Relaxed point defects in Tm2OS2 (P21/c)

Each is one defect in a periodic cell, named by the atoms that it adds and removes. Nearby atoms may have rearranged, and its site needn't be the most stable one. Unless it was free, the lattice is the bulk crystal's, which may come from another functional.

S in place of one Tm atom (O12S25Tm23, charge -4, atomic moments summing to 0.7 μB), loosely relaxed in r2SCAN:
60
Lattice="-1.1227 -6.7546 6.6601 -7.0174 0 -6.6532 9.2628 -6.7546 -6.667" pbc="T T T"
O 0.949 -7.344 -11.028
O 2.494 -6.199 -8.918
Tm 0.929 -7.819 -8.82
Tm 4.498 -7.144 -8.372
Tm -1.48 -3.787 -8.265
Tm 1.943 -4.447 -7.758
Tm 1.938 -11.093 -7.74
O 0.254 -9.625 -7.637
S 2.755 -8.546 -7.022
S -0.123 -5.994 -7.005
S -3.472 -4.969 -6.862
S 4.599 -4.946 -6.814
S 5.903 -8.654 -6.456
S -2.38 -1.888 -6.463
S -5.659 -0.937 -6.217
O 1.654 -10.976 -5.664
O 1.904 -3.941 -5.607
Tm 0.687 -9.143 -5.428
Tm -4.36 -3.083 -5.061
Tm -2.069 -6.513 -4.973
Tm 5.991 -6.501 -4.96
S 2.936 -7.556 -4.866
Tm 1.449 -12.594 -4.418
Tm 1.316 -5.697 -4.403
O -0.217 -7.392 -4.236
S -0.91 -4.273 -3.87
S -0.816 -11.055 -3.761
S -4.09 -5.303 -3.565
S 4.034 -12.067 -3.549
S 4.098 -5.086 -3.437
S -2.919 -1.629 -3.192
S -2.927 -8.303 -3.079
S -6.19 -2.549 -3.122
S 5.426 -8.112 -2.963
S 1.906 -2.526 -2.819
S 1.93 -9.357 -2.5
O 1.305 -6.184 -2.273
Tm -0.2 -7.831 -2.107
Tm -0.275 -0.988 -2.146
Tm 3.234 -7.155 -1.819
Tm 5.415 -10.454 -1.725
Tm -4.942 -7.103 -1.67
Tm -2.704 -3.755 -1.605
Tm 0.775 -4.387 -1.173
O -0.765 -2.84 -1.044
O -0.793 -9.59 -0.897
S 6.648 -12.655 -0.728
S -1.387 -5.909 -0.555
S -4.644 -4.987 -0.23
S 4.569 -8.622 0.181
S 1.335 -7.608 0.638
O 0.782 -4.037 0.929
Tm -0.831 -2.388 1.147
Tm -0.807 -9.134 1.231
Tm 2.669 -9.773 1.658
Tm -3.299 -6.366 1.66
Tm 0.185 -5.74 2.19
O -1.391 -7.324 2.352
S -1.988 -4.256 2.741
O 0.202 -6.176 4.319

Tm in place of one O atom (O11S24Tm25, charge +1), loosely relaxed in r2SCAN:
60
Lattice="-1.1227 -6.7546 6.6601 -7.0174 0 -6.6532 9.2628 -6.7546 -6.667" pbc="T T T"
O 1.029 -7.341 -10.972
S 3.118 -9.185 -9.476
Tm 0.845 -7.868 -8.85
Tm 4.42 -7.168 -8.313
Tm -1.718 -3.692 -8.29
Tm 2.037 -11.146 -7.869
O 0.429 -9.607 -7.678
S -0.808 -6.115 -7.467
Tm 1.413 -4.762 -7.545
S -3.645 -4.819 -6.786
S 4.771 -5.093 -6.716
S 5.816 -8.582 -6.494
S 2.285 -7.395 -6.518
S -2.411 -1.859 -6.424
S -5.614 -0.937 -6.181
O 1.978 -10.66 -5.717
Tm 0.331 -9.156 -5.531
O 1.769 -4.124 -5.547
Tm 0.242 -2.467 -5.414
Tm 3.888 -9.734 -5.147
Tm -2.164 -6.475 -4.98
Tm -4.388 -3.005 -4.951
Tm 6.17 -6.418 -4.902
Tm 1.426 -12.512 -4.618
O -0.318 -7.374 -4.338
Tm 1.357 -5.915 -4.316
S -0.882 -4.347 -3.851
S -0.67 -10.983 -3.779
S 3.963 -11.989 -3.578
S 4.075 -5.281 -3.563
S 2.138 -8.531 -3.469
S -4.117 -5.286 -3.529
S -2.962 -8.322 -3.162
S 5.329 -8.348 -3.176
S -2.875 -1.485 -3.121
S 1.944 -2.54 -2.801
O 1.31 -6.165 -2.191
Tm -0.225 -7.903 -2.09
Tm -0.218 -1.007 -2.144
Tm 5.752 -10.644 -1.774
Tm 2.846 -10.297 -1.84
Tm -4.909 -7.148 -1.674
Tm -2.624 -3.773 -1.694
Tm 3.399 -6.936 -1.648
Tm 0.788 -4.376 -1.124
O -0.788 -2.814 -0.997
O -0.947 -9.684 -0.896
S 6.88 -12.666 -0.476
S -1.394 -5.937 -0.54
S -4.615 -4.902 -0.22
S 4.501 -8.803 0.097
S 1.333 -7.794 0.432
O 0.737 -3.987 1.051
Tm -0.779 -2.4 1.156
Tm -3.179 -6.42 1.648
Tm 2.542 -9.862 1.676
Tm 0.281 -5.856 2.115
O -1.329 -7.376 2.336
S -1.883 -4.315 2.781
O 0.245 -6.202 4.301

Tm in place of one O atom (O11S24Tm25, charge +3), relaxed in r2SCAN:
60
Lattice="-1.1227 -6.7546 6.6601 -7.0174 0 -6.6532 9.2628 -6.7546 -6.667" pbc="T T T"
O 0.94 -7.385 -11.057
S 3.1 -9.187 -9.517
Tm 0.859 -7.854 -8.907
Tm 4.395 -7.179 -8.389
Tm -1.616 -3.697 -8.266
Tm 1.998 -11.087 -7.908
O 0.387 -9.562 -7.673
S -0.714 -6.147 -7.367
Tm 1.434 -4.886 -7.341
S -3.559 -4.833 -6.78
S 5.806 -8.49 -6.542
S 2.363 -7.464 -6.451
S -2.351 -1.872 -6.426
S -5.614 -1.069 -6.292
O 1.947 -10.684 -5.642
Tm 0.322 -9.105 -5.499
O 1.779 -4.138 -5.432
Tm 0.28 -2.468 -5.355
Tm 3.879 -9.628 -5.248
Tm 6.146 -6.392 -4.981
Tm -4.346 -3.046 -4.957
Tm 1.387 -12.746 -4.933
Tm -2.114 -6.457 -4.891
O -0.249 -7.349 -4.234
Tm 1.419 -5.913 -4.199
S -0.844 -4.343 -3.782
S 4.079 -11.982 -3.679
S -0.449 -11.036 -3.614
S 4.166 -5.262 -3.551
S -4.113 -5.296 -3.518
S 2.201 -8.511 -3.364
S 5.304 -8.313 -3.183
S -2.89 -1.477 -3.151
S -2.91 -8.316 -3.093
S 1.952 -2.497 -2.816
Tm 2.144 -10.845 -2.694
O 1.367 -6.158 -2.099
Tm -0.234 -0.989 -2.129
Tm -0.245 -7.797 -2.001
Tm 5.584 -10.456 -1.68
Tm -4.9 -7.136 -1.663
Tm -2.623 -3.771 -1.715
Tm 3.416 -7.014 -1.536
Tm 0.831 -4.325 -1.108
O -0.806 -2.808 -0.984
O -0.771 -9.724 -0.877
S 6.736 -12.571 -0.48
S -1.381 -5.881 -0.494
S 3.207 -11.503 -0.442
S -4.635 -4.85 -0.236
S 4.678 -8.801 0.302
S 1.373 -7.778 0.464
O 0.76 -4.017 1.063
Tm -0.827 -2.523 1.172
Tm -3.113 -6.415 1.612
Tm 2.563 -9.8 1.71
Tm 0.304 -5.859 2.154
O -1.308 -7.373 2.357
S -1.91 -4.314 2.869
O 0.218 -6.17 4.35

Tm in place of one O atom (O11S24Tm25, charge +5), loosely relaxed in r2SCAN:
60
Lattice="-1.1227 -6.7546 6.6601 -7.0174 0 -6.6532 9.2628 -6.7546 -6.667" pbc="T T T"
O 0.977 -7.423 -11.122
S 0.848 -4.762 -9.996
S 3.102 -8.978 -9.552
Tm 0.739 -7.838 -8.947
Tm 4.604 -7.196 -8.339
Tm -1.655 -3.705 -8.196
Tm 2.014 -11.024 -8.051
O 0.382 -9.536 -7.719
S -0.729 -6.194 -7.268
Tm 1.398 -4.825 -7.238
S -3.567 -4.834 -6.74
S 2.391 -7.396 -6.566
S 5.857 -8.523 -6.527
S -2.357 -1.856 -6.411
S -5.597 -1.157 -6.372
Tm 0.347 -8.96 -5.59
O 1.88 -10.63 -5.508
O 1.766 -4.095 -5.367
Tm 3.911 -9.634 -5.294
Tm 0.252 -2.45 -5.322
Tm 1.393 -12.798 -5.176
Tm 6.149 -6.44 -4.963
Tm -2.125 -6.462 -4.858
Tm -4.33 -3.053 -4.935
O -0.242 -7.331 -4.199
Tm 1.399 -5.853 -4.132
S -0.856 -4.347 -3.766
S 3.991 -12.109 -3.711
S 4.206 -5.25 -3.556
S -4.13 -5.298 -3.489
S 2.236 -8.398 -3.438
S 5.275 -8.326 -3.197
S -2.868 -8.357 -3.078
S -2.831 -1.524 -3.146
Tm 2.079 -10.715 -2.946
S 1.961 -2.484 -2.829
O 1.373 -6.138 -2.052
Tm -0.222 -1.005 -2.128
Tm -0.271 -7.735 -1.944
Tm 5.549 -10.457 -1.689
Tm -4.896 -7.146 -1.67
Tm -2.598 -3.809 -1.712
Tm 3.416 -7.001 -1.478
Tm 0.865 -4.293 -1.071
O -0.799 -2.821 -0.98
O -0.789 -9.719 -0.866
S 3.035 -11.43 -0.641
S 6.699 -12.547 -0.498
S -1.382 -5.856 -0.438
S -4.707 -4.831 -0.248
S 4.71 -8.91 0.353
S 1.382 -7.798 0.44
O 0.774 -4.035 1.109
Tm -0.818 -2.578 1.172
Tm -3.109 -6.417 1.617
Tm 2.553 -9.789 1.738
Tm 0.325 -5.898 2.133
O -1.313 -7.363 2.366
S -1.928 -4.306 2.901
O 0.203 -6.149 4.346

Tm in place of one O atom (O11S24Tm25, charge -1), relaxed in r2SCAN:
60
Lattice="-1.1227 -6.7546 6.6601 -7.0174 0 -6.6532 9.2628 -6.7546 -6.667" pbc="T T T"
O 0.992 -7.327 -11.042
S 3.053 -9.199 -9.541
Tm 0.813 -7.801 -8.873
Tm 4.384 -7.205 -8.336
Tm -1.674 -3.686 -8.282
Tm 2.033 -11.074 -7.826
O 0.435 -9.571 -7.701
Tm 1.474 -4.799 -7.476
S -0.761 -6.053 -7.36
S 4.626 -4.976 -6.933
S -3.631 -4.824 -6.801
S 2.251 -7.319 -6.568
S 5.799 -8.581 -6.485
S -2.429 -1.875 -6.438
S -5.664 -1.029 -6.293
O 2.045 -10.661 -5.69
Tm 0.4 -9.094 -5.506
O 1.779 -4.108 -5.491
Tm 4.082 -9.89 -4.973
Tm 6.144 -6.36 -5.01
Tm -4.397 -3.03 -4.962
Tm -2.117 -6.484 -4.937
Tm 1.463 -12.619 -4.74
Tm 1.421 -5.905 -4.261
O -0.269 -7.341 -4.238
S -0.85 -4.351 -3.806
S 3.95 -12.297 -3.673
S -0.427 -10.926 -3.642
S 2.263 -8.433 -3.594
S 4.127 -5.241 -3.563
S -4.128 -5.297 -3.535
S -2.958 -8.33 -3.14
S 5.377 -8.187 -3.137
S -2.874 -1.598 -3.108
S 1.91 -2.531 -2.806
Tm 2.453 -10.589 -2.395
O 1.345 -6.188 -2.13
Tm -0.253 -1.002 -2.1
Tm -0.147 -7.908 -2.04
Tm 5.584 -10.457 -1.713
Tm -4.942 -7.161 -1.704
Tm -2.623 -3.819 -1.69
Tm 3.378 -7.078 -1.564
Tm 0.803 -4.376 -1.106
O -0.811 -2.839 -0.981
O -0.902 -9.666 -0.835
S 6.828 -12.565 -0.492
S -1.371 -5.959 -0.517
S -4.608 -4.95 -0.242
S 4.724 -8.741 0.259
S 1.326 -7.672 0.598
O 0.706 -3.997 1.062
Tm -0.841 -2.428 1.167
Tm -0.833 -9.209 1.301
Tm 2.589 -9.853 1.503
Tm -3.202 -6.485 1.64
Tm 0.208 -5.808 2.167
O -1.363 -7.368 2.387
S -2.08 -4.272 2.736
O 0.189 -6.154 4.331

Tm in place of one O atom (O11S24Tm25, charge -3), relaxed in r2SCAN:
60
Lattice="-1.1227 -6.7546 6.6601 -7.0174 0 -6.6532 9.2628 -6.7546 -6.667" pbc="T T T"
O 0.95 -7.352 -10.918
S 3.072 -9.298 -9.454
Tm 0.812 -7.922 -8.82
Tm 4.351 -7.115 -8.303
Tm -1.601 -3.716 -8.303
Tm 2.082 -11.173 -7.747
O 0.42 -9.733 -7.681
Tm 1.691 -4.669 -7.629
S -0.614 -6.03 -7.387
S -3.613 -4.782 -6.823
S 4.672 -5.133 -6.619
S 5.78 -8.635 -6.452
S 2.273 -7.507 -6.494
S -2.364 -1.903 -6.429
S -5.559 -0.869 -6.127
O 1.901 -10.722 -5.63
Tm 0.276 -9.214 -5.535
O 1.775 -4.134 -5.531
Tm 3.804 -9.78 -5.055
Tm -2.174 -6.468 -4.991
Tm -4.384 -2.987 -4.955
Tm 6.052 -6.502 -4.862
Tm 1.406 -12.52 -4.425
O -0.327 -7.374 -4.353
Tm 1.368 -5.954 -4.382
S -0.864 -4.334 -3.867
S -0.766 -11.009 -3.755
S -4.137 -5.286 -3.551
S 3.952 -12.021 -3.543
S 4.035 -5.265 -3.49
S 2.041 -8.639 -3.402
S 5.216 -8.448 -3.064
S -2.968 -8.307 -3.122
S -2.928 -1.537 -3.145
S 1.879 -2.473 -2.844
O 1.284 -6.136 -2.22
Tm -0.337 -0.92 -2.225
Tm 5.989 -10.983 -2.078
Tm -0.188 -7.872 -2.108
Tm 3.331 -10.159 -1.736
Tm -4.935 -7.139 -1.672
Tm -2.662 -3.724 -1.694
Tm 3.297 -6.94 -1.629
Tm 0.766 -4.324 -1.188
O -0.79 -2.753 -1.063
O -0.819 -9.649 -0.924
S -1.403 -5.911 -0.632
S 6.859 -12.755 -0.376
S -4.634 -4.914 -0.235
S 4.539 -8.693 0.187
S 1.328 -7.681 0.527
O 0.751 -3.931 0.967
Tm -0.766 -2.276 1.061
Tm -0.839 -9.198 1.237
Tm 2.56 -9.882 1.612
Tm -3.236 -6.408 1.657
Tm 0.248 -5.772 2.105
O -1.337 -7.333 2.265
S -1.907 -4.213 2.437
O 0.195 -6.167 4.289

Tm in place of one O atom (O11S24Tm25, charge +2, atomic moments summing to 1 μB), loosely relaxed in r2SCAN:
60
Lattice="-1.1227 -6.7546 6.6601 -7.0174 0 -6.6532 9.2628 -6.7546 -6.667" pbc="T T T"
O 1.007 -7.354 -10.94
S 3.133 -9.194 -9.456
Tm 0.843 -7.925 -8.843
Tm 4.417 -7.162 -8.304
Tm -1.705 -3.688 -8.315
Tm 2.066 -11.172 -7.858
O 0.426 -9.649 -7.656
Tm 1.389 -4.785 -7.579
S -0.781 -6.127 -7.484
S -3.63 -4.816 -6.799
S 4.782 -5.093 -6.702
S 5.812 -8.576 -6.486
S 2.285 -7.42 -6.512
S -2.38 -1.863 -6.434
S -5.587 -0.921 -6.146
O 1.957 -10.676 -5.699
O 1.783 -4.128 -5.59
Tm 0.31 -9.169 -5.512
Tm 3.845 -9.707 -5.165
Tm -2.18 -6.453 -4.993
Tm -4.371 -3.001 -4.954
Tm 6.156 -6.443 -4.882
Tm 1.422 -12.512 -4.596
O -0.335 -7.354 -4.356
Tm 1.343 -5.901 -4.332
S -0.887 -4.327 -3.87
S -0.696 -11.007 -3.776
S 4.062 -5.301 -3.565
S 3.972 -11.922 -3.544
S -4.114 -5.279 -3.527
S 2.064 -8.56 -3.441
S -2.962 -8.308 -3.17
S 5.263 -8.422 -3.147
S -2.878 -1.45 -3.128
S 1.957 -2.538 -2.816
O 1.29 -6.142 -2.206
Tm -0.209 -1.009 -2.172
Tm -0.288 -7.816 -2.103
Tm 2.865 -10.262 -1.797
Tm 5.791 -10.704 -1.734
Tm -4.899 -7.145 -1.668
Tm -2.629 -3.749 -1.695
Tm 3.354 -6.929 -1.65
Tm 0.794 -4.349 -1.13
O -0.899 -9.679 -0.952
O -0.783 -2.795 -1.003
S 6.902 -12.707 -0.453
S -1.393 -5.898 -0.527
S -4.611 -4.893 -0.211
S 4.489 -8.817 0.09
S 1.347 -7.825 0.378
O 0.751 -3.977 1.046
Tm -0.873 -9.22 1.215
Tm -0.766 -2.393 1.151
Tm -3.162 -6.41 1.64
Tm 2.548 -9.859 1.706
Tm 0.303 -5.854 2.108
O -1.309 -7.376 2.31
S -1.855 -4.319 2.809
O 0.257 -6.214 4.298

Tm in place of one O atom (O11S24Tm25, charge +4, atomic moments summing to 0.7 μB), loosely relaxed in r2SCAN:
60
Lattice="-1.1227 -6.7546 6.6601 -7.0174 0 -6.6532 9.2628 -6.7546 -6.667" pbc="T T T"
O 0.96 -7.399 -11.039
S 3.115 -9.118 -9.519
Tm 0.819 -7.891 -8.885
Tm 4.471 -7.172 -8.379
Tm -1.632 -3.699 -8.248
Tm 2.019 -11.069 -7.945
O 0.386 -9.579 -7.662
S -0.695 -6.154 -7.365
Tm 1.435 -4.831 -7.308
S -3.552 -4.831 -6.765
S 5.831 -8.473 -6.538
S 2.376 -7.442 -6.49
S -2.35 -1.864 -6.419
S -5.605 -1.12 -6.328
O 1.94 -10.687 -5.53
Tm 0.307 -9.08 -5.506
O 1.761 -4.121 -5.412
Tm 3.924 -9.621 -5.266
Tm 0.26 -2.457 -5.34
Tm 1.381 -12.809 -5.043
Tm -2.112 -6.459 -4.889
Tm 6.155 -6.41 -4.935
Tm -4.329 -3.06 -4.947
O -0.243 -7.348 -4.221
Tm 1.409 -5.892 -4.176
S -0.85 -4.347 -3.771
S 4.093 -12.031 -3.682
S -0.47 -11.11 -3.594
S 4.165 -5.256 -3.57
S -4.114 -5.303 -3.505
S 2.221 -8.473 -3.381
S 5.302 -8.326 -3.175
S -2.897 -8.327 -3.094
S -2.867 -1.497 -3.145
Tm 2.055 -10.828 -2.93
S 1.959 -2.491 -2.826
O 1.369 -6.153 -2.082
Tm -0.225 -1.003 -2.126
Tm -0.266 -7.757 -1.971
Tm 5.557 -10.473 -1.674
Tm -4.89 -7.144 -1.664
Tm -2.61 -3.785 -1.71
Tm 3.419 -7.002 -1.505
Tm 0.848 -4.314 -1.091
O -0.802 -2.816 -0.972
O -0.772 -9.718 -0.879
S 3.085 -11.415 -0.59
S 6.731 -12.575 -0.471
S -1.381 -5.864 -0.466
S -4.659 -4.835 -0.238
S 4.688 -8.838 0.317
S 1.369 -7.78 0.454
O 0.769 -4.027 1.086
Tm -0.823 -2.558 1.183
Tm -3.101 -6.416 1.61
Tm 2.551 -9.787 1.709
Tm 0.316 -5.874 2.155
O -1.307 -7.367 2.367
S -1.908 -4.307 2.898
O 0.216 -6.161 4.361

Tm in place of one O atom (O11S24Tm25, charge -2, atomic moments summing to 0.8 μB), loosely relaxed in r2SCAN:
60
Lattice="-1.1227 -6.7546 6.6601 -7.0174 0 -6.6532 9.2628 -6.7546 -6.667" pbc="T T T"
O 1.008 -7.299 -11.043
S 3.061 -9.183 -9.547
Tm 0.821 -7.78 -8.878
Tm 4.391 -7.181 -8.328
Tm -1.73 -3.681 -8.255
Tm 2.029 -11.071 -7.858
O 0.445 -9.558 -7.718
Tm 1.42 -4.749 -7.489
S -0.792 -6.047 -7.381
S 4.651 -4.974 -6.906
S -3.655 -4.847 -6.785
S 2.225 -7.271 -6.602
S 5.799 -8.572 -6.479
S -2.467 -1.865 -6.427
S -5.678 -1.014 -6.287
O 2.061 -10.656 -5.749
Tm 0.437 -9.086 -5.52
O 1.777 -4.102 -5.49
Tm 0.273 -2.456 -5.339
Tm 4.08 -9.919 -4.968
Tm 6.152 -6.359 -5.017
Tm -4.412 -3.027 -4.961
Tm -2.109 -6.507 -4.922
Tm 1.482 -12.574 -4.728
Tm 1.43 -5.918 -4.264
O -0.253 -7.356 -4.246
S -0.845 -4.368 -3.795
S 2.333 -8.424 -3.674
S 3.964 -12.251 -3.638
S -0.383 -10.872 -3.617
S 4.134 -5.243 -3.558
S -4.135 -5.301 -3.54
S -2.986 -8.349 -3.147
S 5.404 -8.191 -3.145
S -2.88 -1.606 -3.113
S 1.893 -2.546 -2.788
Tm 2.461 -10.563 -2.341
Tm -0.059 -8.018 -2.051
O 1.371 -6.225 -2.13
Tm -0.268 -0.999 -2.094
Tm 5.576 -10.449 -1.701
Tm -4.947 -7.162 -1.706
Tm -2.632 -3.822 -1.684
Tm 3.411 -7.105 -1.581
Tm 0.783 -4.413 -1.109
O -0.812 -2.844 -0.982
O -0.987 -9.667 -0.79
S 6.842 -12.557 -0.49
S -1.373 -5.986 -0.534
S -4.611 -4.963 -0.257
S 4.742 -8.744 0.286
S 1.323 -7.703 0.601
O 0.691 -3.999 1.058
Tm -0.844 -2.414 1.165
Tm 2.596 -9.864 1.525
Tm -3.226 -6.47 1.648
Tm 0.197 -5.819 2.152
O -1.377 -7.367 2.389
S -2.066 -4.271 2.735
O 0.186 -6.163 4.313

Tm in place of one S atom (O12S23Tm25, charge +1, atomic moments summing to 1.7 μB), relaxed in r2SCAN:
60
Lattice="-1.1227 -6.7546 6.6601 -7.0174 0 -6.6532 9.2628 -6.7546 -6.667" pbc="T T T"
O 0.864 -7.361 -10.981
S 3.117 -9.252 -9.435
O 2.424 -6.175 -9.018
Tm 0.907 -7.798 -8.86
Tm 4.328 -7.087 -8.364
Tm -1.646 -3.64 -8.313
Tm 2.026 -11.157 -7.836
O 0.453 -9.554 -7.664
Tm 1.575 -4.588 -7.732
S -0.566 -6.018 -7.37
S -3.554 -4.737 -6.738
S 5.81 -8.574 -6.537
S 2.476 -7.555 -6.178
S -5.63 -0.853 -6.101
O 1.928 -10.704 -5.688
O 1.826 -4.046 -5.646
Tm 0.356 -9.159 -5.501
Tm 3.831 -9.728 -5.199
Tm 6.037 -6.42 -4.988
Tm -2.076 -6.442 -4.933
Tm -4.389 -2.947 -4.947
Tm 1.324 -12.489 -4.524
Tm 1.398 -5.804 -4.396
O -0.165 -7.385 -4.277
S -0.818 -10.981 -3.872
S -0.825 -4.292 -3.862
S 4.085 -5.197 -3.583
S 3.982 -11.866 -3.526
S -4.083 -5.254 -3.544
S 5.068 -8.362 -3.167
S -2.933 -8.271 -3.167
S -2.91 -1.427 -3.129
S 1.96 -2.511 -2.806
O 1.418 -6.16 -2.275
Tm -0.217 -0.983 -2.181
Tm -0.096 -7.849 -2.092
Tm 2.983 -9.804 -1.986
Tm 5.784 -10.623 -1.731
Tm -4.892 -7.115 -1.693
Tm -2.628 -3.741 -1.705
Tm 3.417 -6.76 -1.614
Tm 0.797 -4.351 -1.145
O -0.765 -2.782 -1.028
O -0.89 -9.604 -0.946
S 6.84 -12.671 -0.479
S -1.357 -5.885 -0.548
S 3.512 -11.656 -0.205
S -4.603 -4.895 -0.232
S 4.589 -8.677 0.124
S -3.518 -8.565 0.219
S 1.378 -7.715 0.459
O 0.755 -3.937 1.016
Tm -0.802 -2.364 1.124
Tm -0.837 -9.161 1.198
Tm 2.612 -9.773 1.65
Tm -3.197 -6.378 1.65
Tm 0.279 -5.791 2.116
O -1.327 -7.33 2.318
S -1.906 -4.256 2.779
O 0.244 -6.182 4.296

Tm in place of one S atom (O12S23Tm25, charge +3), loosely relaxed in r2SCAN:
60
Lattice="-1.1227 -6.7546 6.6601 -7.0174 0 -6.6532 9.2628 -6.7546 -6.667" pbc="T T T"
O 0.83 -7.372 -10.927
S 3.148 -9.271 -9.407
O 2.453 -6.157 -9.011
Tm 0.981 -7.806 -8.826
Tm 4.339 -7.112 -8.367
Tm -1.645 -3.641 -8.325
Tm 2.064 -11.178 -7.819
O 0.438 -9.576 -7.677
Tm 1.57 -4.57 -7.738
S -0.544 -6.041 -7.382
S 4.621 -4.92 -6.848
S -3.549 -4.748 -6.757
S 5.841 -8.531 -6.541
S 2.467 -7.565 -6.163
S -5.621 -0.826 -6.07
O 1.836 -4.034 -5.656
O 1.932 -10.659 -5.64
Tm 0.317 -9.145 -5.533
Tm 3.886 -9.743 -5.321
Tm 6.054 -6.395 -4.955
Tm -4.38 -2.939 -4.954
Tm -2.076 -6.416 -4.935
Tm 1.308 -12.487 -4.52
Tm 1.382 -5.785 -4.399
O -0.168 -7.388 -4.29
S -0.815 -10.961 -3.864
S -0.829 -4.284 -3.865
S -4.081 -5.247 -3.553
S 3.961 -11.821 -3.54
S 4.063 -5.237 -3.549
S 4.857 -8.404 -3.196
S -2.92 -8.26 -3.175
S -2.9 -1.384 -3.138
S 1.967 -2.511 -2.809
O 1.378 -6.192 -2.277
Tm -0.206 -0.986 -2.199
Tm -0.158 -7.845 -2.105
Tm 3.118 -9.873 -1.981
Tm 5.853 -10.718 -1.716
Tm -4.884 -7.123 -1.704
Tm -2.624 -3.726 -1.724
Tm 3.297 -6.76 -1.531
Tm 0.774 -4.335 -1.15
O -0.879 -9.608 -0.959
O -0.765 -2.77 -1.033
S -1.361 -5.884 -0.564
S 6.859 -12.691 -0.431
S -4.589 -4.897 -0.248
S 4.556 -8.704 0.099
S -3.511 -8.574 0.206
S 1.387 -7.694 0.46
O 0.758 -3.917 1.009
Tm -0.792 -2.349 1.117
Tm -0.845 -9.159 1.193
Tm -3.163 -6.391 1.617
Tm 2.584 -9.767 1.705
Tm 0.289 -5.768 2.121
O -1.309 -7.323 2.303
S -1.922 -4.24 2.786
O 0.245 -6.178 4.303

Tm in place of one S atom (O12S23Tm25, charge +5), loosely relaxed in r2SCAN:
60
Lattice="-1.1227 -6.7546 6.6601 -7.0174 0 -6.6532 9.2628 -6.7546 -6.667" pbc="T T T"
O 0.752 -7.218 -10.96
S 3.142 -9.206 -9.461
O 2.494 -6.042 -9.039
Tm 1.04 -7.7 -8.887
Tm 4.382 -7.076 -8.45
Tm -1.781 -3.625 -8.154
Tm 1.982 -11.079 -7.904
O 0.425 -9.453 -7.778
S -0.652 -6.114 -7.479
Tm 1.449 -4.674 -7.458
S 5.857 -8.525 -6.589
S -3.626 -4.839 -6.645
S -2.483 -1.793 -6.406
S 2.514 -7.442 -6.206
S -5.694 -0.831 -6.145
O 1.966 -10.599 -5.764
Tm 0.382 -8.947 -5.637
Tm 3.921 -9.8 -5.461
O 1.784 -4.062 -5.457
Tm 0.17 -2.49 -5.303
Tm 5.997 -6.428 -5.169
Tm -2.049 -6.434 -4.888
Tm -4.412 -2.927 -4.924
Tm 1.34 -12.473 -4.641
O -0.108 -7.306 -4.251
Tm 1.478 -5.809 -4.234
S 3.993 -11.944 -3.678
S -0.816 -4.363 -3.74
S -4.131 -5.303 -3.563
S 4.279 -5.222 -3.544
S 0.124 -10.332 -3.359
S 4.455 -8.583 -3.205
S -2.909 -8.302 -3.116
S -2.842 -1.44 -3.125
S 1.973 -2.47 -2.868
Tm 2.567 -10.199 -2.385
O 1.494 -6.215 -2.167
Tm -0.348 -7.838 -2.099
Tm -0.229 -0.947 -2.118
Tm 5.698 -10.472 -1.661
Tm -4.932 -7.112 -1.697
Tm -2.569 -3.779 -1.728
Tm 3.467 -6.863 -1.47
Tm 0.837 -4.333 -1.121
O -0.754 -2.786 -1.009
O -1.047 -9.72 -0.741
S 1.636 -8.589 -0.502
S 6.765 -12.502 -0.384
S -1.22 -5.939 -0.415
S 3.444 -11.578 -0.323
S -4.524 -4.933 -0.294
S 4.769 -8.74 0.329
O 0.732 -3.881 1.041
Tm -0.81 -2.343 1.122
Tm -3.146 -6.393 1.633
Tm 2.626 -9.831 1.679
Tm 0.192 -5.654 2.202
O -1.259 -7.322 2.332
S -1.98 -4.182 2.816
O 0.188 -6.127 4.335

Tm in place of one S atom (O12S23Tm25, charge -1, atomic moments summing to 1.9 μB), loosely relaxed in r2SCAN:
60
Lattice="-1.1227 -6.7546 6.6601 -7.0174 0 -6.6532 9.2628 -6.7546 -6.667" pbc="T T T"
O 0.864 -7.367 -10.998
S 3.111 -9.267 -9.445
O 2.392 -6.258 -9.017
Tm 0.853 -7.815 -8.871
Tm 4.311 -7.076 -8.355
Tm -1.601 -3.653 -8.337
Tm 1.999 -11.15 -7.838
Tm 1.674 -4.624 -7.699
O 0.434 -9.563 -7.649
S -0.572 -6.007 -7.38
S 4.642 -4.931 -6.877
S -3.551 -4.701 -6.752
S 5.802 -8.608 -6.53
S 2.475 -7.546 -6.198
S -5.628 -0.872 -6.102
O 1.929 -10.709 -5.695
O 1.806 -4.071 -5.601
Tm 0.369 -9.148 -5.476
Tm 3.796 -9.708 -5.153
Tm -2.074 -6.451 -4.955
Tm 6.02 -6.42 -5.019
Tm -4.385 -2.945 -4.937
Tm 1.335 -12.477 -4.49
Tm 1.419 -5.829 -4.375
O -0.178 -7.358 -4.284
S -0.819 -10.991 -3.892
S -0.846 -4.282 -3.867
S -4.092 -5.264 -3.555
S 4.092 -5.193 -3.588
S 3.955 -11.853 -3.503
S 5.102 -8.363 -3.157
S -2.924 -8.268 -3.168
S -2.905 -1.422 -3.127
S 1.953 -2.492 -2.82
O 1.389 -6.07 -2.252
Tm -0.22 -0.979 -2.192
Tm -0.031 -7.849 -2.1
Tm 2.923 -9.693 -1.962
Tm 5.733 -10.67 -1.692
Tm -4.889 -7.118 -1.697
Tm -2.635 -3.737 -1.7
Tm 3.426 -6.75 -1.633
Tm 0.814 -4.312 -1.14
O -0.846 -9.619 -0.95
O -0.77 -2.765 -1.031
S 6.876 -12.694 -0.467
S -1.359 -5.858 -0.537
S -4.618 -4.899 -0.229
S 4.616 -8.67 0.125
S -3.502 -8.561 0.218
S 1.379 -7.707 0.425
O 0.745 -3.939 1.03
Tm -0.82 -2.37 1.132
Tm -0.821 -9.176 1.188
Tm 2.636 -9.807 1.565
Tm -3.211 -6.362 1.651
Tm 0.284 -5.803 2.105
O -1.326 -7.337 2.304
S -1.908 -4.275 2.808
O 0.246 -6.183 4.29
